Relaxed structures: Fm-3m TiN(100) on R-3m NaScO2(10-14)

9 cells of TiN(100) on 4 of NaScO2(10-14), with [01-1] along [4-40-1]; the film is strained by +2.0% and −0.6% in the plane and +0.0% along its normal. The learned potential PET-MAD placed the film on the substrate, for up to three pairs of terminations. DFT then relaxed up to 6 Å on each side of the interface, with the rest of the substrate held and the rest of the film rigid, and the same atoms of each slab alone.

The interface (54 N, 32 Na, 64 O, 32 Sc and 54 Ti atoms), relaxed in r2SCAN+rVV10:
236
Lattice="6.31 6.4756 0 -6.31 6.4756 0 0 0 43.2" pbc="T T F"
Na -1.577 2.211 6.972
Na 1.578 2.211 6.972
O -3.157 4.053 7.008
O -0.002 4.053 7.008
O 3.153 4.053 7.008
Na -1.577 8.687 6.972
Na 1.578 8.687 6.972
O -0.002 10.529 7.008
O 0.001 0.351 7.23
Sc -4.734 5.35 7.202
Sc -1.579 5.35 7.202
Sc 1.576 5.35 7.202
Sc 4.731 5.35 7.202
O -3.154 6.827 7.23
O 0.001 6.827 7.23
O 3.156 6.827 7.23
O -4.733 5.541 9.227
O -1.578 5.541 9.227
O 1.577 5.541 9.227
O 4.732 5.541 9.227
Sc -0.001 0.523 9.321
Sc -3.156 6.999 9.321
Sc -0.001 6.999 9.321
Sc 3.154 6.999 9.321
Na -3.156 3.714 9.358
Na -0.001 3.714 9.358
Na 3.154 3.714 9.358
Na -0.001 10.19 9.358
O -1.577 1.916 9.479
O 1.578 1.916 9.479
O -1.577 8.392 9.479
O 1.578 8.392 9.479
O 0 0.598 11.463
O -3.155 7.073 11.463
O 0 7.073 11.463
O 3.155 7.073 11.463
Sc -1.577 2.028 11.592
Sc 1.577 2.028 11.592
Na -4.732 5.265 11.592
Na -1.577 5.265 11.592
Na 1.577 5.265 11.592
Na 4.732 5.265 11.592
Sc -1.577 8.503 11.592
Sc 1.577 8.503 11.592
O -3.155 3.458 11.72
O 0 3.458 11.72
O 3.155 3.458 11.72
O 0 9.933 11.72
O -1.577 2.135 13.722
O 1.577 2.135 13.722
O -1.578 8.61 13.722
O 1.578 8.61 13.722
Na 0 0.327 13.851
Sc -3.155 3.565 13.851
Sc 0 3.565 13.851
Sc 3.155 3.565 13.851
Na -3.155 6.803 13.851
Na 0 6.803 13.851
Na 3.155 6.803 13.851
Sc 0 10.04 13.851
O -4.732 4.995 13.979
O -1.577 4.995 13.979
O 1.577 4.995 13.979
O 4.732 4.995 13.979
O -3.155 3.672 15.981
O 0 3.672 15.981
O 3.155 3.672 15.981
O 0 10.147 15.981
Na -1.578 1.864 16.11
Na 1.577 1.864 16.11
Sc -4.732 5.102 16.11
Sc -1.577 5.102 16.11
Sc 1.577 5.102 16.11
Sc 4.732 5.102 16.11
Na -1.578 8.34 16.11
Na 1.578 8.34 16.11
O 0 0.056 16.238
O -3.155 6.532 16.238
O 0 6.532 16.238
O 3.155 6.532 16.238
O -4.732 5.209 18.24
O -1.578 5.209 18.24
O 1.578 5.209 18.24
O 4.732 5.209 18.24
Sc -0.007 0.162 18.366
Na -3.155 3.394 18.377
Na 0.001 3.388 18.372
Na 3.155 3.384 18.37
Sc -3.155 6.626 18.369
Sc 0.007 6.638 18.366
Sc 3.155 6.649 18.362
Na -0.001 9.864 18.372
O -4.73 8.045 18.515
O -1.58 8.046 18.514
O 1.576 8.061 18.499
O 4.734 8.061 18.499
O -0.001 0.252 20.496
O -3.155 6.701 20.523
O 0.001 6.73 20.494
O 3.155 6.756 20.467
Sc 1.573 1.656 20.641
Na -4.758 4.924 20.601
Na -1.55 4.925 20.608
Na 1.602 4.927 20.597
Na 4.705 4.927 20.598
Sc -1.573 8.131 20.641
Sc -1.582 1.663 20.657
Sc 1.581 8.139 20.657
O -3.155 9.526 20.74
O -0.009 3.11 20.765
O 0.009 9.59 20.766
O 3.155 9.659 20.821
O -1.615 1.805 22.697
O 1.613 8.282 22.695
O 1.547 1.78 22.763
Sc 0.041 3.25 22.822
Sc 3.154 3.236 22.815
O 1.615 4.566 22.843
O -1.544 8.256 22.759
Sc -0.042 9.725 22.821
O -1.617 11.043 22.849
Sc -3.153 3.243 22.868
Na -3.157 6.436 22.924
Na -0.03 6.428 22.964
Na 3.157 6.423 22.977
Na 0.03 12.903 22.96
O -1.494 4.542 23.298
O 1.496 11.013 23.324
N -1.02 2.299 25.636
Ti -1.084 4.502 25.632
N -5.232 6.635 25.628
N -1.027 6.634 25.627
N 3.181 6.617 25.613
N -3.13 8.815 25.572
N 1.072 8.773 25.64
Ti 1.132 10.976 25.616
N -3.131 4.454 25.684
N 1.062 4.468 25.678
N -1.01 10.943 25.677
Ti 1.093 2.279 25.787
Ti 3.183 4.505 25.815
Ti -3.129 6.647 25.849
Ti 1.082 6.618 25.831
Ti 5.28 6.619 25.831
Ti 3.181 8.718 25.844
Ti -1.042 8.754 25.79
N -1.043 4.472 27.726
N 1.094 10.948 27.724
N 1.085 2.295 27.756
Ti -1.003 2.365 27.804
Ti 1.037 4.45 27.804
Ti -3.131 4.452 27.804
N 3.181 4.469 27.765
Ti -5.243 6.582 27.812
N -3.129 6.635 27.776
Ti -1.015 6.584 27.812
N 1.08 6.633 27.772
Ti 3.18 6.604 27.834
N 5.281 6.633 27.772
Ti -3.13 8.817 27.812
N -1.033 8.771 27.757
Ti 1.055 8.842 27.804
N 3.181 8.773 27.777
Ti -0.983 10.926 27.804
N -1.03 2.307 29.899
Ti 1.072 2.316 29.857
N -3.129 4.468 29.9
Ti -1.018 4.464 29.871
N 1.079 4.468 29.899
Ti 3.181 4.466 29.854
N -5.228 6.624 29.9
Ti -3.129 6.63 29.852
N -1.03 6.624 29.901
Ti 1.072 6.621 29.863
N 3.181 6.623 29.908
Ti 5.29 6.621 29.862
N -3.129 8.784 29.899
Ti -1.02 8.791 29.857
N 1.082 8.783 29.899
Ti 3.181 8.78 29.855
N -1.028 10.944 29.899
Ti 1.07 10.939 29.873
Ti -1.026 2.309 31.988
N 1.079 2.308 31.959
Ti -3.13 4.468 31.988
N -1.025 4.467 31.959
Ti 1.077 4.468 31.988
N 3.182 4.467 31.959
Ti -5.233 6.626 31.988
N -3.128 6.625 31.959
Ti -1.026 6.626 31.988
N 1.079 6.625 31.959
Ti 3.18 6.626 31.988
N 5.285 6.625 31.959
Ti -3.13 8.785 31.988
N -1.025 8.784 31.959
Ti 1.077 8.785 31.988
N 3.182 8.784 31.959
Ti -1.026 10.943 31.988
N 1.079 10.942 31.959
N -1.025 2.307 34.084
Ti 1.077 2.307 34.065
N -3.128 4.465 34.084
Ti -1.027 4.466 34.065
N 1.078 4.465 34.084
Ti 3.18 4.466 34.065
N -5.232 6.624 34.084
Ti -3.13 6.624 34.065
N -1.025 6.624 34.084
Ti 1.077 6.624 34.065
N 3.181 6.624 34.084
Ti 5.283 6.624 34.065
N -3.129 8.783 34.084
Ti -1.027 8.783 34.065
N 1.078 8.783 34.084
Ti 3.18 8.783 34.065
N -1.025 10.941 34.084
Ti 1.077 10.941 34.065
Ti -1.025 2.306 36.059
Ti -3.128 4.465 36.059
Ti 1.079 4.465 36.059
Ti -5.231 6.623 36.059
Ti -1.025 6.623 36.059
Ti 3.182 6.623 36.059
Ti -3.128 8.782 36.059
Ti 1.079 8.782 36.059
Ti -1.025 10.94 36.059
N 1.079 2.309 36.234
N -1.024 4.468 36.234
N 3.183 4.468 36.234
N -3.127 6.626 36.234
N 1.079 6.626 36.234
N 5.286 6.626 36.234
N -1.024 8.785 36.234
N 3.183 8.785 36.234
N 1.079 10.943 36.234

The strained slab of Fm-3m TiN(100) alone (54 N and 54 Ti atoms), relaxed in r2SCAN+rVV10:
108
Lattice="6.31 6.4756 0 -6.31 6.4756 0 0 0 24" pbc="T T F"
N -1.024 2.315 6.714
N -3.127 4.474 6.714
N 1.079 4.474 6.714
N -5.231 6.632 6.713
N -1.024 6.632 6.714
N 3.183 6.632 6.714
N -3.127 8.791 6.714
N 1.08 8.791 6.714
N -1.024 10.949 6.713
Ti 1.079 2.315 6.878
Ti -1.024 4.474 6.879
Ti 3.183 4.474 6.879
Ti -3.127 6.632 6.879
Ti 1.079 6.633 6.879
Ti 5.286 6.632 6.879
Ti -1.024 8.791 6.879
Ti 3.183 8.791 6.879
Ti 1.079 10.95 6.879
N 1.079 2.316 8.839
N -1.024 4.474 8.839
N 3.183 4.474 8.839
N -3.127 6.632 8.839
N 1.08 6.632 8.839
N 5.286 6.632 8.839
N -1.024 8.791 8.839
N 3.183 8.791 8.839
N 1.08 10.95 8.839
Ti -1.024 2.315 8.9
Ti -3.127 4.474 8.9
Ti 1.079 4.474 8.9
Ti -5.231 6.633 8.9
Ti -1.024 6.633 8.9
Ti 3.183 6.633 8.9
Ti -3.127 8.79 8.9
Ti 1.079 8.79 8.9
Ti -1.024 10.949 8.9
Ti 1.08 2.316 10.941
Ti -1.024 4.474 10.941
Ti 3.183 4.474 10.941
Ti -3.127 6.632 10.941
Ti 1.08 6.632 10.941
Ti 5.286 6.632 10.941
Ti -1.024 8.791 10.941
Ti 3.183 8.791 10.941
Ti 1.08 10.95 10.941
N -1.024 2.316 10.984
N -3.127 4.474 10.984
N 1.08 4.474 10.984
N -5.23 6.633 10.984
N -1.024 6.633 10.984
N 3.183 6.633 10.984
N -3.127 8.791 10.984
N 1.08 8.791 10.984
N -1.024 10.95 10.984
N 1.081 2.315 13.041
N -1.023 4.473 13.041
N 3.184 4.473 13.041
N -3.126 6.632 13.041
N 1.081 6.632 13.041
N 5.287 6.632 13.041
N -1.023 8.79 13.041
N 3.184 8.79 13.041
N 1.081 10.949 13.041
Ti -1.024 2.316 13.07
Ti -3.128 4.474 13.07
Ti 1.079 4.474 13.07
Ti -5.231 6.633 13.07
Ti -1.024 6.633 13.07
Ti 3.182 6.633 13.07
Ti -3.128 8.791 13.07
Ti 1.079 8.791 13.07
Ti -1.024 10.95 13.07
Ti 1.079 2.314 15.147
Ti -1.025 4.472 15.147
Ti 3.182 4.472 15.147
Ti -3.128 6.631 15.147
Ti 1.079 6.631 15.147
Ti 5.285 6.631 15.147
Ti -1.025 8.79 15.147
Ti 3.182 8.79 15.147
Ti 1.079 10.948 15.147
N -1.023 2.314 15.167
N -3.127 4.472 15.167
N 1.08 4.472 15.167
N -5.23 6.631 15.167
N -1.023 6.631 15.167
N 3.183 6.631 15.167
N -3.127 8.789 15.167
N 1.08 8.789 15.167
N -1.023 10.948 15.167
Ti -1.023 2.313 17.141
Ti -3.126 4.471 17.141
Ti 1.081 4.471 17.141
Ti -5.229 6.63 17.141
Ti -1.023 6.63 17.141
Ti 3.184 6.63 17.141
Ti -3.126 8.788 17.141
Ti 1.081 8.788 17.141
Ti -1.023 10.947 17.141
N 1.081 2.316 17.317
N -1.022 4.474 17.317
N 3.185 4.474 17.317
N -3.125 6.633 17.317
N 1.082 6.633 17.317
N 5.288 6.633 17.317
N -1.022 8.792 17.317
N 3.185 8.792 17.317
N 1.082 10.95 17.317
